Relaxed structures from a DFT study of an O vacancy holding one H in amorphous In2O3

They can include metastable forms and reference structures, such as a clean host or a free molecule. Learned potentials proposed many of the starting structures, and made any amorphous part.

A periodic cell (1 H, 72 In and 107 O atoms, charge +1), relaxed in r2SCAN:
180
Lattice="13.5484 0 0 0 13.5484 0 0 0 13.5484" pbc="T T T"
In 0.509 2.652 0.148
O 5.31 4.753 0.138
In 3.871 11.334 0.358
In 12.864 6.641 0.61
O 10.988 10.788 0.605
O 0.755 11.384 0.715
In 11.146 3.661 0.777
O 0.999 0.781 0.936
O 12.873 8.724 1.04
O 3.085 6.358 1.236
O 9.817 8.154 1.186
O 2.792 9.554 1.153
In 12.434 12.213 1.22
In 9.118 10.273 1.32
In 6.818 5.608 1.43
O 11.134 5.675 1.44
In 4.372 8.107 1.356
O 5.711 11.077 1.353
O 4.483 2.263 1.532
In 9.295 0.713 1.629
O 8.239 12.468 1.635
In 2.925 0.725 1.688
In 3.788 4.403 1.704
O 12.949 3.087 1.931
O 6.314 7.571 1.959
O 0.517 6.053 2.131
O 10.261 2.561 2.25
O 3.106 12.221 2.235
O 11.233 0.005 2.296
O 8.639 5.162 2.277
O 7.748 1.922 2.538
In 1.674 10.763 2.67
O 5.544 4.626 2.909
O 2.244 3.836 2.992
In 9.964 6.693 2.975
In 12.309 9.256 3
In 1.829 7.186 3.149
O 8.189 10.149 3.147
O 13.182 11.332 3.05
In 6.744 11.858 3.058
In 5.838 1.91 3.169
In 11.95 1.737 3.363
In 0.263 4.448 3.369
O 3.663 7.994 3.408
O 5.455 13.428 3.419
In 8.833 3.445 3.582
O 0.796 8.976 3.643
In 6.951 8.521 3.685
O 2.72 0.932 3.788
O 11.729 7.381 3.82
O 10.979 10.392 4.103
O 8.623 7.438 4.344
O 5.712 10.404 4.293
In 3.683 12.679 4.29
O 12.662 3.324 4.617
H 10.214 4.777 4.623
O 2.751 10.763 4.633
In 2.927 2.856 4.663
O 12.789 0.49 4.804
In 12.181 12.065 4.769
O 4.944 2.453 4.91
O 0.882 6.146 4.869
O 9.976 2.056 4.987
O 7.369 3.888 4.985
In 5.753 5.306 4.966
In 9.212 10.758 5.029
O 7.815 12.41 4.989
O 5.854 7.438 5.124
In 4.273 9.036 5.117
O 3.776 4.814 5.532
In 12.426 6.911 5.703
In 1.106 9.649 5.663
In 9.111 0.397 5.941
In 11.153 3.7 5.998
O 0.185 11.434 6.002
O 10.44 12.281 6.05
O 1.599 2.641 6.215
O 7.89 9.649 6.164
In 6.146 11.377 6.163
O 4.649 12.989 6.246
In 2.48 6.178 6.3
O 2.587 8.278 6.329
In 8.278 7.473 6.396
In 0.007 1.254 6.548
O 12.984 8.685 6.542
In 5.484 1.577 6.652
O 7.502 1.338 6.953
In 7.777 3.72 7.02
O 12.186 5.356 7.042
O 7.114 5.774 6.977
O 10.341 7.405 7.008
O 4.935 9.814 6.972
O 12.275 2.65 7.513
O 9.724 3.954 7.615
O 1.493 0.26 7.848
O 5.901 3.411 7.766
O 1.73 5.116 7.888
O 7.059 11.964 7.94
In 2.625 3.076 7.951
In 11.491 9.035 8.036
In 0.487 11.847 7.998
In 3.429 13.048 7.974
O 12.583 13.402 8.008
O 9.669 0.502 8.147
O 4.035 1.54 8.12
O 2.422 11.007 8.208
O 4.184 6.815 8.311
In 3.49 8.898 8.27
In 7.805 10.058 8.29
O 9.878 10.411 8.336
O 7.783 7.958 8.429
In 10.853 12.296 8.365
In 13.382 4.373 8.569
In 10.6 5.942 8.584
In 6.201 6.412 8.786
In 7.698 0.152 8.886
O 12.524 10.694 8.884
In 10.602 2.384 8.979
O 1.067 2.79 9.37
O 11.901 7.504 9.374
O 1.794 8.006 9.461
In 2.65 6.056 9.649
In 0.319 0.865 9.737
O 3.505 3.943 9.665
O 11.547 4.321 9.678
In 5.439 3.023 9.755
O 4.207 9.682 10.032
O 3.717 12.904 10.002
O 6.344 1.159 10.099
O 9.158 6.036 10.139
O 11.92 1.373 10.228
O 8.964 2.59 10.292
In 2.761 11.108 10.345
O 6.366 4.847 10.381
O 0.438 5.53 10.414
O 7.529 9.958 10.378
O 0.814 12.378 10.371
In 8.467 7.955 10.529
In 0.04 7.676 10.592
O 10.779 12.258 10.632
O 6.364 7.522 10.659
O 8.097 12.887 10.825
In 12.607 11.374 10.942
In 9.109 11.107 11.25
In 2.522 2.942 11.258
In 8.374 4.428 11.305
O 9.959 9.146 11.427
In 5.689 9.487 11.425
In 4.891 0.054 11.504
O 4.456 2.211 11.611
In 12.158 4.753 11.592
O 3.471 5.891 11.554
In 8.052 1.254 11.726
O 1.194 1.393 11.71
O 13.059 9.55 11.76
In 11.341 0.746 12.054
In 5.51 6.214 12.069
O 5.286 11.474 12.173
O 2.333 10.953 12.315
O 11.573 6.952 12.466
O 7.478 3.058 12.627
O 10.206 4.523 12.564
O 0.929 7.5 12.655
O 12.688 12.82 12.677
O 12.135 2.587 12.798
In 1.339 13.02 12.757
O 7.718 6.067 12.938
O 5.027 8.161 12.931
O 6.367 0.54 13.002
In 2.023 5.765 13.014
In 11.337 9.041 13.001
O 9.593 0.769 13.111
O 8.168 10.591 13.057
O 13.526 4.842 13.172
O 3.435 13.376 13.25
In 5.614 2.623 13.314
O 2.399 3.648 13.305
In 1.099 9.503 13.309
In 9.707 6.402 13.455
In 6.875 12.117 13.495

A periodic cell (1 H, 72 In and 107 O atoms, charge +1), relaxed in HSE06:
180
Lattice="13.5484 0 0 0 13.5484 0 0 0 13.5484" pbc="T T T"
In 0.508 2.674 0.145
O 5.316 4.758 0.136
In 3.859 11.338 0.353
In 12.854 6.638 0.63
O 10.983 10.745 0.646
O 0.731 11.38 0.706
In 11.149 3.666 0.791
O 1.027 0.813 0.904
O 12.866 8.71 1.05
O 2.785 9.563 1.131
O 3.066 6.347 1.203
O 9.784 8.132 1.218
In 12.409 12.194 1.217
In 4.345 8.093 1.344
In 9.101 10.237 1.311
In 6.815 5.641 1.435
O 5.69 11.102 1.36
O 4.498 2.261 1.517
O 11.124 5.67 1.457
In 9.289 0.718 1.619
In 2.928 0.718 1.669
In 3.796 4.421 1.703
O 8.22 12.487 1.654
O 12.95 3.082 1.931
O 6.29 7.595 1.965
O 11.24 0.035 2.25
O 0.496 6.044 2.151
O 3.073 12.221 2.223
O 10.244 2.57 2.25
O 8.615 5.169 2.313
O 7.738 1.909 2.562
In 1.652 10.763 2.653
O 5.52 4.706 2.89
O 2.261 3.839 2.999
In 9.947 6.69 2.995
In 12.288 9.258 3.003
O 13.166 11.336 3.046
In 5.821 1.806 3.139
O 8.201 10.129 3.144
In 6.755 11.814 3.071
In 1.788 7.192 3.153
In 11.932 1.738 3.362
In 0.274 4.423 3.367
O 3.612 7.996 3.384
O 5.449 13.36 3.422
In 8.806 3.439 3.591
O 0.772 8.982 3.637
In 6.953 8.504 3.701
O 2.768 0.933 3.762
O 11.7 7.392 3.841
O 10.995 10.384 4.146
O 5.733 10.357 4.305
In 3.667 12.658 4.28
O 8.61 7.424 4.373
O 12.634 3.331 4.598
O 2.736 10.752 4.603
In 2.953 2.845 4.655
H 10.211 4.785 4.659
O 12.775 0.492 4.807
In 12.195 12.057 4.789
O 4.973 2.437 4.87
In 5.73 5.318 4.928
O 0.866 6.138 4.864
O 9.948 2.061 4.992
O 7.372 3.956 5.003
In 9.216 10.763 5.035
O 7.808 12.381 4.998
O 5.809 7.421 5.092
In 4.258 9.012 5.096
O 3.775 4.808 5.534
In 12.402 6.901 5.71
In 1.105 9.625 5.652
In 9.105 0.394 5.943
In 11.148 3.694 6.007
O 0.191 11.404 6.009
O 10.437 12.302 6.029
O 1.613 2.62 6.191
O 7.921 9.639 6.18
In 6.13 11.351 6.174
O 4.634 12.96 6.233
In 2.449 6.153 6.274
O 2.582 8.25 6.321
In 8.324 7.483 6.428
In 0 1.257 6.547
O 12.999 8.655 6.543
In 5.499 1.595 6.631
O 7.49 1.296 6.942
O 4.89 9.803 6.942
In 7.783 3.777 7.022
O 7.151 5.818 7.031
O 10.368 7.395 7.038
O 12.195 5.35 7.053
O 12.268 2.644 7.51
O 9.726 3.944 7.624
O 1.484 0.259 7.841
O 5.94 3.391 7.774
In 2.604 3.053 7.946
O 1.747 5.103 7.887
O 7.061 11.938 7.937
O 4.024 1.542 8.046
In 11.537 9.037 8.041
In 0.498 11.848 7.994
In 3.423 13.06 7.956
O 12.588 13.39 8.005
O 9.661 0.497 8.15
O 2.426 11.029 8.23
In 3.498 8.892 8.272
In 7.872 10.075 8.298
O 9.932 10.414 8.284
O 4.227 6.835 8.363
In 10.857 12.309 8.374
O 7.822 7.988 8.457
In 13.386 4.378 8.581
In 10.62 5.948 8.611
In 6.233 6.448 8.814
In 7.681 0.14 8.865
O 12.565 10.686 8.886
In 10.597 2.383 8.988
O 1.047 2.779 9.345
O 11.919 7.518 9.394
O 1.812 7.976 9.439
In 2.683 6.043 9.632
In 0.299 0.864 9.732
O 3.499 3.901 9.662
O 11.56 4.327 9.691
In 5.457 3.041 9.756
O 4.197 9.684 10.038
O 3.76 12.914 9.979
O 6.351 1.174 10.08
O 11.898 1.344 10.232
O 9.177 6.049 10.16
O 8.987 2.614 10.314
In 2.79 11.141 10.347
O 6.373 4.861 10.387
O 0.434 5.536 10.413
O 7.542 9.971 10.381
O 0.811 12.398 10.378
In 8.485 7.968 10.543
In 0.079 7.68 10.575
O 10.781 12.201 10.614
O 6.398 7.531 10.691
O 8.122 12.91 10.795
In 12.62 11.378 10.929
In 2.533 2.911 11.255
In 8.386 4.437 11.319
In 9.096 11.125 11.269
In 5.687 9.491 11.416
In 4.904 0.058 11.499
O 3.477 5.897 11.539
O 9.932 9.156 11.478
O 4.468 2.207 11.61
In 12.148 4.797 11.6
In 8.06 1.259 11.705
O 1.193 1.387 11.684
O 13.056 9.559 11.759
In 11.359 0.778 12.084
In 5.506 6.223 12.073
O 5.287 11.47 12.181
O 2.317 10.969 12.302
O 11.556 6.959 12.504
O 7.471 3.052 12.602
O 10.218 4.534 12.582
O 0.93 7.515 12.64
O 12.671 12.824 12.682
O 12.143 2.604 12.814
In 1.326 13.029 12.753
O 5.032 8.162 12.93
O 6.373 0.539 12.983
In 2.017 5.773 12.98
O 7.73 6.059 12.968
In 11.355 9.042 12.995
O 9.595 0.786 13.103
O 8.168 10.644 13.075
O 13.517 4.87 13.169
O 3.43 13.368 13.24
In 5.62 2.638 13.301
O 2.371 3.659 13.261
In 1.097 9.513 13.295
In 9.707 6.4 13.483
In 6.854 12.133 13.527

A periodic cell (72 In and 108 O atoms), relaxed in r2SCAN:
180
Lattice="13.5484 0 0 0 13.5484 0 0 0 13.5484" pbc="T T T"
In 0.505 2.646 0.146
O 5.295 4.744 0.123
In 9.644 6.358 0.109
In 3.888 11.331 0.342
O 11.014 10.841 0.536
In 12.865 6.66 0.637
O 0.786 11.402 0.719
In 11.199 3.673 0.792
O 1.034 0.786 0.93
O 9.87 8.265 1.002
O 12.893 8.743 1.033
O 2.803 9.562 1.138
O 3.071 6.351 1.213
In 12.455 12.219 1.216
In 4.353 8.096 1.329
In 9.161 10.312 1.294
O 5.729 11.095 1.334
In 6.782 5.601 1.416
O 4.496 2.265 1.534
O 11.182 5.68 1.516
In 9.317 0.725 1.613
O 8.253 12.485 1.62
In 2.955 0.719 1.688
In 3.77 4.396 1.68
O 6.296 7.569 1.928
O 12.973 3.08 1.962
O 8.657 5.208 2.122
O 0.516 6.036 2.15
O 10.287 2.545 2.227
O 3.14 12.216 2.232
O 11.249 13.543 2.301
O 7.772 1.958 2.508
In 1.698 10.766 2.673
O 5.527 4.619 2.902
O 2.252 3.848 3
In 12.321 9.259 2.989
O 13.208 11.327 3.046
In 6.755 11.88 3.039
O 8.19 10.166 3.106
In 5.88 1.969 3.184
In 10.067 6.431 3.247
In 1.826 7.175 3.159
In 11.941 1.728 3.396
In 0.259 4.431 3.399
O 3.66 7.989 3.389
O 5.48 13.466 3.406
In 8.891 3.465 3.577
In 6.978 8.521 3.632
O 0.819 8.979 3.642
O 2.709 0.917 3.785
O 11.786 7.428 3.856
O 10.971 10.427 4.035
O 8.664 7.507 4.321
O 5.727 10.416 4.274
In 3.716 12.688 4.283
O 10.218 4.824 4.566
O 2.775 10.768 4.632
In 2.923 2.842 4.654
O 12.784 3.224 4.692
O 12.825 0.458 4.801
In 12.193 12.054 4.762
O 4.922 2.423 4.914
O 7.32 3.814 4.936
O 0.898 6.137 4.885
O 10.05 1.993 4.974
In 5.76 5.304 4.962
In 9.218 10.744 4.995
O 7.836 12.406 4.973
O 5.874 7.44 5.076
In 4.297 9.037 5.087
O 3.795 4.807 5.546
In 12.436 6.905 5.734
In 1.124 9.639 5.665
In 9.147 0.379 5.933
In 11.211 3.685 6.006
O 0.191 11.414 6.001
In 6.172 11.375 6.147
O 10.455 12.246 6.054
O 1.64 2.639 6.233
O 7.909 9.654 6.157
O 4.673 12.989 6.242
In 2.497 6.175 6.303
O 2.619 8.275 6.316
In 8.311 7.473 6.367
In 0.022 1.278 6.525
O 13.02 8.674 6.577
In 5.514 1.586 6.651
O 7.53 1.323 6.932
O 7.136 5.771 6.928
O 4.964 9.805 6.948
In 7.822 3.721 6.959
O 10.372 7.414 7.008
O 12.227 5.354 7.079
O 12.323 2.655 7.561
O 9.752 3.931 7.621
O 1.509 0.269 7.839
O 5.96 3.412 7.761
O 1.754 5.125 7.903
O 7.075 11.956 7.93
In 2.66 3.089 7.955
In 0.503 11.853 7.99
In 3.443 13.059 7.962
O 12.6 13.405 7.992
O 9.692 0.504 8.145
O 4.067 1.547 8.121
In 11.51 9.033 8.059
In 3.526 8.905 8.25
O 2.443 11.012 8.186
O 4.221 6.818 8.302
In 7.829 10.048 8.279
O 9.897 10.411 8.343
O 7.813 7.943 8.408
In 10.875 12.297 8.359
In 13.411 4.381 8.615
In 10.616 5.928 8.564
In 6.242 6.403 8.766
In 7.716 0.148 8.865
O 12.545 10.694 8.887
In 10.624 2.392 8.996
O 1.112 2.797 9.39
O 11.93 7.488 9.383
O 1.833 8.026 9.448
In 2.687 6.07 9.646
In 0.332 0.869 9.725
In 5.476 3.031 9.749
O 3.545 3.954 9.662
O 11.569 4.342 9.71
O 4.227 9.696 10.014
O 3.734 12.902 9.989
O 6.366 1.162 10.082
O 9.174 6.029 10.112
O 11.941 1.372 10.234
O 8.996 2.609 10.315
In 2.768 11.108 10.328
O 0.827 12.369 10.339
O 6.39 4.856 10.368
O 0.48 5.565 10.436
O 7.541 9.955 10.36
In 8.495 7.947 10.533
O 6.383 7.529 10.637
In 0.082 7.713 10.579
O 10.802 12.275 10.621
O 8.109 12.889 10.8
In 12.621 11.373 10.947
In 2.536 2.936 11.245
In 9.13 11.114 11.219
In 8.399 4.452 11.332
O 10.007 9.172 11.33
In 5.708 9.49 11.407
In 4.906 0.054 11.489
O 4.471 2.21 11.603
In 12.103 4.93 11.604
O 3.485 5.903 11.555
In 8.068 1.259 11.709
O 1.217 1.377 11.696
O 13.059 9.543 11.76
In 11.351 0.731 12.055
In 5.531 6.22 12.053
O 5.3 11.475 12.156
O 2.336 10.954 12.3
O 11.562 6.922 12.495
O 7.478 3.058 12.614
O 10.199 4.548 12.624
O 0.939 7.511 12.653
O 12.724 12.818 12.662
In 1.361 13.025 12.754
O 12.13 2.522 12.858
O 7.7 6.076 12.899
O 5.031 8.168 12.909
O 6.379 0.54 12.983
In 2.002 5.759 12.984
In 11.291 9.017 12.986
O 8.192 10.608 13.026
O 9.586 0.723 13.09
O 13.491 4.841 13.179
O 3.46 13.373 13.242
In 5.625 2.613 13.315
O 2.387 3.652 13.288
In 1.089 9.516 13.313
In 6.898 12.122 13.474

A periodic cell (1 H, 72 In and 107 O atoms, charge -1), relaxed in r2SCAN:
180
Lattice="13.5484 0 0 0 13.5484 0 0 0 13.5484" pbc="T T T"
O 5.311 4.735 0.142
O 10.944 10.936 0.349
In 3.856 11.328 0.347
In 0.573 2.843 0.389
In 12.943 6.751 0.6
O 0.787 11.475 0.743
In 11.134 3.713 0.824
O 1.123 0.933 0.938
O 12.876 8.844 0.942
O 9.851 8.311 0.954
O 2.78 9.548 1.112
In 12.402 12.15 1.193
O 3.069 6.36 1.26
In 4.384 8.108 1.319
O 5.69 11.077 1.333
In 6.928 5.416 1.394
O 11.17 5.766 1.381
In 9.234 10.406 1.425
O 4.464 2.316 1.539
In 9.296 0.753 1.629
In 3.033 0.688 1.744
In 3.779 4.408 1.723
O 8.25 12.498 1.666
O 6.302 7.365 1.833
O 12.883 3.191 2.06
O 11.269 0.04 2.209
O 3.105 12.169 2.24
O 10.269 2.582 2.273
O 0.407 6.188 2.272
O 8.717 5.241 2.428
O 7.747 2.017 2.475
In 1.64 10.735 2.679
O 5.591 4.522 2.912
O 2.144 3.901 2.972
In 12.19 9.115 2.996
O 13.108 11.18 3.018
In 6.659 11.953 3.025
O 7.928 10.112 3.082
O 5.397 0.047 3.229
In 5.864 2.094 3.221
In 10.362 6.643 3.153
In 1.921 7.156 3.183
In 11.918 1.698 3.42
O 3.757 8.049 3.383
In 7.194 8.211 3.437
In 0.078 4.566 3.539
In 8.855 3.431 3.648
O 0.792 8.903 3.614
O 10.64 10.648 3.552
O 2.658 0.855 3.815
O 11.804 5.603 4.339
In 3.764 12.621 4.277
O 8.92 7.54 4.363
O 5.348 10.934 4.365
In 2.817 2.817 4.595
O 2.647 10.764 4.641
O 12.812 0.365 4.748
In 12.082 12.004 4.66
O 12.811 3.07 4.804
O 10.045 1.92 4.936
O 4.808 2.416 4.934
In 9.107 10.746 4.904
O 7.237 3.68 4.99
H 9.755 4.504 4.969
In 5.8 5.283 4.978
O 1.075 6.156 4.961
O 6.042 7.469 5.011
O 7.779 12.457 4.955
In 4.36 9.146 5.053
O 3.838 4.862 5.482
In 1.085 9.614 5.612
In 12.672 6.782 5.769
In 9.119 0.356 5.943
In 11.22 3.795 5.981
O 0.016 11.316 5.96
O 10.403 12.161 6.009
O 7.844 9.696 6.133
O 1.628 2.66 6.241
In 6.137 11.508 6.211
O 2.662 8.333 6.288
O 4.645 13.1 6.282
In 13.503 1.328 6.436
In 2.669 6.226 6.405
In 8.244 7.516 6.369
O 12.918 8.645 6.46
In 5.473 1.645 6.671
O 7.117 5.754 6.896
O 7.501 1.341 6.964
In 7.821 3.695 7.005
O 5.024 9.804 6.955
O 10.25 7.386 7.108
O 12.228 5.352 7.197
O 12.274 2.66 7.555
O 9.748 3.931 7.649
O 1.461 0.273 7.75
O 5.94 3.457 7.801
O 1.752 5.134 7.908
In 0.456 11.844 7.9
In 2.628 3.11 7.967
In 11.445 8.991 8.019
O 7.069 12.004 7.979
In 3.394 13.117 7.967
O 12.552 13.411 7.955
O 9.683 0.474 8.122
O 2.43 11.025 8.123
O 4.053 1.601 8.197
O 4.181 6.803 8.238
In 3.499 8.951 8.218
In 7.764 10.067 8.266
O 9.831 10.368 8.326
In 10.849 12.237 8.322
O 7.677 7.96 8.39
In 10.613 5.919 8.63
In 13.4 4.363 8.658
In 6.2 6.359 8.763
O 12.487 10.666 8.801
In 7.73 0.188 8.913
In 10.628 2.37 8.986
O 1.077 2.778 9.382
O 11.945 7.486 9.362
O 1.795 8.006 9.406
In 0.299 0.826 9.64
O 3.492 3.965 9.718
In 2.665 6.073 9.664
In 5.42 3.016 9.772
O 11.562 4.319 9.774
O 4.149 9.691 10.02
O 3.74 12.885 9.977
O 6.359 1.17 10.119
O 9.126 6.037 10.135
O 0.784 12.295 10.158
O 11.937 1.374 10.256
O 8.979 2.577 10.303
In 2.692 11.132 10.29
O 6.376 4.84 10.382
O 7.505 9.976 10.365
O 0.499 5.536 10.476
In 8.445 7.972 10.467
O 6.351 7.518 10.637
In 0.055 7.7 10.592
O 10.767 12.227 10.565
In 12.599 11.391 10.883
O 8.102 12.893 10.853
In 2.482 2.864 11.251
In 8.397 4.418 11.321
O 9.965 9.134 11.309
In 9.12 11.104 11.265
In 5.663 9.495 11.38
In 4.905 0.032 11.494
O 3.541 6.01 11.544
O 1.264 1.228 11.553
O 4.444 2.182 11.614
In 12.196 4.812 11.668
O 13.063 9.574 11.708
In 8.083 1.252 11.755
In 11.463 0.851 12.139
In 5.572 6.224 12.096
O 5.287 11.467 12.157
O 2.297 11.028 12.284
O 11.645 6.944 12.416
O 7.466 3.058 12.643
O 10.213 4.545 12.606
O 0.99 7.554 12.633
O 12.751 12.842 12.63
In 1.369 13.093 12.829
O 12.259 2.678 12.88
O 7.747 6.003 12.94
O 5.062 8.191 12.92
In 11.29 9.073 12.936
O 6.388 0.523 13.006
In 2.075 5.804 12.96
O 9.665 0.877 13.121
O 8.227 10.616 13.099
O 0.054 4.927 13.249
In 5.594 2.588 13.319
O 2.429 3.684 13.253
In 1.071 9.577 13.287
O 3.493 13.381 13.279
In 9.731 6.474 13.458
In 6.885 12.086 13.485

A periodic cell (1 H, 72 In and 107 O atoms, charge -1), relaxed in HSE06:
180
Lattice="13.5484 0 0 0 13.5484 0 0 0 13.5484" pbc="T T T"
O 5.207 4.717 0.085
In 9.553 6.335 0.268
In 3.839 11.328 0.325
In 0.527 2.849 0.388
O 10.922 10.842 0.451
In 12.907 6.747 0.674
O 0.748 11.48 0.724
O 1.114 0.949 0.901
In 11.157 3.749 0.901
O 9.727 8.316 0.861
O 12.87 8.832 0.953
O 2.763 9.566 1.09
O 3.031 6.35 1.233
In 12.361 12.136 1.192
In 6.762 5.417 1.333
In 4.351 8.101 1.296
In 9.103 10.338 1.284
O 5.685 11.094 1.323
O 4.456 2.293 1.504
In 9.29 0.738 1.608
O 11.189 5.776 1.591
O 8.233 12.477 1.642
In 2.997 0.684 1.703
In 3.724 4.394 1.701
O 6.283 7.394 1.827
O 8.639 5.138 2.03
O 12.893 3.178 2.103
O 11.246 0.033 2.206
O 3.092 12.179 2.206
O 10.267 2.552 2.264
O 0.398 6.176 2.339
O 7.754 1.992 2.49
In 1.64 10.749 2.66
O 5.511 4.55 2.881
O 2.161 3.883 3.009
In 12.245 9.19 3.001
O 13.127 11.219 3.014
In 6.703 11.886 3.032
O 8.033 10.054 3.078
In 5.855 2.002 3.152
In 1.911 7.168 3.201
O 5.448 13.524 3.235
In 10.72 6.872 3.394
O 3.723 8.072 3.351
In 7.289 8.142 3.418
In 11.865 1.682 3.469
In 8.843 3.528 3.516
In 0.113 4.526 3.575
O 0.793 8.923 3.631
O 2.738 0.861 3.778
O 10.813 10.558 3.89
In 3.788 12.601 4.234
O 8.884 7.223 4.344
O 5.379 10.901 4.365
O 11.946 5.595 4.542
In 2.882 2.797 4.601
O 2.66 10.782 4.598
H 9.869 4.51 4.741
In 12.135 12.001 4.741
O 12.823 0.365 4.772
O 12.82 3.043 4.829
O 10.074 1.942 4.947
O 4.883 2.41 4.884
O 7.306 3.805 4.934
In 5.807 5.303 4.921
O 6.015 7.469 4.923
O 1.209 6.146 5.001
In 4.42 9.105 5.028
In 9.147 10.778 4.989
O 7.795 12.42 4.957
O 3.906 4.831 5.544
In 1.145 9.626 5.616
In 9.138 0.398 5.94
In 11.247 3.812 5.99
In 12.924 6.71 5.951
O 0.071 11.303 5.996
O 7.914 9.595 6.102
O 10.405 12.248 6.057
O 1.668 2.626 6.219
In 6.112 11.521 6.211
O 2.714 8.339 6.28
O 4.629 13.092 6.27
In 13.498 1.353 6.45
In 8.331 7.466 6.382
In 2.787 6.227 6.454
O 13.012 8.62 6.504
In 5.48 1.656 6.649
O 7.492 1.318 6.913
In 7.831 3.738 6.95
O 7.112 5.784 6.895
O 5.042 9.798 6.934
O 10.294 7.381 7.149
O 12.266 5.336 7.308
O 12.273 2.664 7.589
O 9.759 3.951 7.595
O 1.435 0.283 7.771
O 5.992 3.426 7.781
O 1.755 5.146 7.908
In 0.451 11.847 7.932
O 7.119 11.966 7.933
In 3.367 13.147 7.942
In 2.601 3.118 7.962
In 11.486 8.99 8.02
O 12.547 13.406 7.977
O 9.664 0.513 8.147
O 4.036 1.62 8.127
O 2.429 11.048 8.133
O 4.191 6.819 8.237
In 3.513 8.981 8.211
In 7.81 10.029 8.222
O 9.866 10.367 8.239
In 10.832 12.261 8.316
O 7.725 7.942 8.398
In 10.635 5.94 8.674
In 13.404 4.363 8.768
In 6.22 6.39 8.751
O 12.497 10.66 8.805
In 7.703 0.178 8.868
In 10.613 2.39 9.001
O 1.074 2.766 9.389
O 11.969 7.509 9.399
O 1.811 8.005 9.388
In 0.255 0.82 9.647
In 5.425 3.043 9.745
O 3.481 3.948 9.709
In 2.666 6.078 9.658
O 11.555 4.347 9.845
O 3.753 12.892 9.938
O 4.131 9.712 10.016
O 6.349 1.192 10.067
O 9.129 6.043 10.138
O 0.755 12.291 10.177
O 11.906 1.375 10.279
O 9.002 2.649 10.337
O 6.35 4.873 10.341
O 7.486 9.98 10.312
In 2.693 11.163 10.291
O 0.519 5.56 10.513
In 8.435 7.963 10.503
O 10.744 12.18 10.523
O 6.335 7.549 10.614
In 0.098 7.727 10.59
O 8.098 12.932 10.8
In 12.569 11.373 10.879
In 2.462 2.84 11.235
In 9.072 11.122 11.198
O 9.93 9.167 11.292
In 8.382 4.47 11.361
In 5.655 9.515 11.358
In 4.886 0.041 11.465
O 1.249 1.205 11.531
O 3.511 6.024 11.534
O 4.417 2.171 11.576
In 8.072 1.28 11.707
In 12.089 4.937 11.736
O 13.014 9.568 11.724
In 5.54 6.249 12.052
O 5.259 11.476 12.147
In 11.446 0.891 12.171
O 2.263 11.025 12.269
O 11.586 6.913 12.541
O 7.4 3.061 12.58
O 0.973 7.569 12.627
O 12.689 12.842 12.638
O 10.169 4.578 12.734
In 1.326 13.084 12.816
O 12.215 2.682 12.942
In 2.025 5.809 12.927
O 7.658 6.027 12.869
O 5.049 8.208 12.905
In 11.224 8.994 12.93
O 6.363 0.538 12.955
O 8.149 10.674 13.012
O 9.622 0.849 13.097
O 2.355 3.687 13.212
In 5.551 2.595 13.269
O 13.543 4.948 13.282
In 1.031 9.583 13.283
O 3.46 13.369 13.253
In 6.834 12.133 13.484
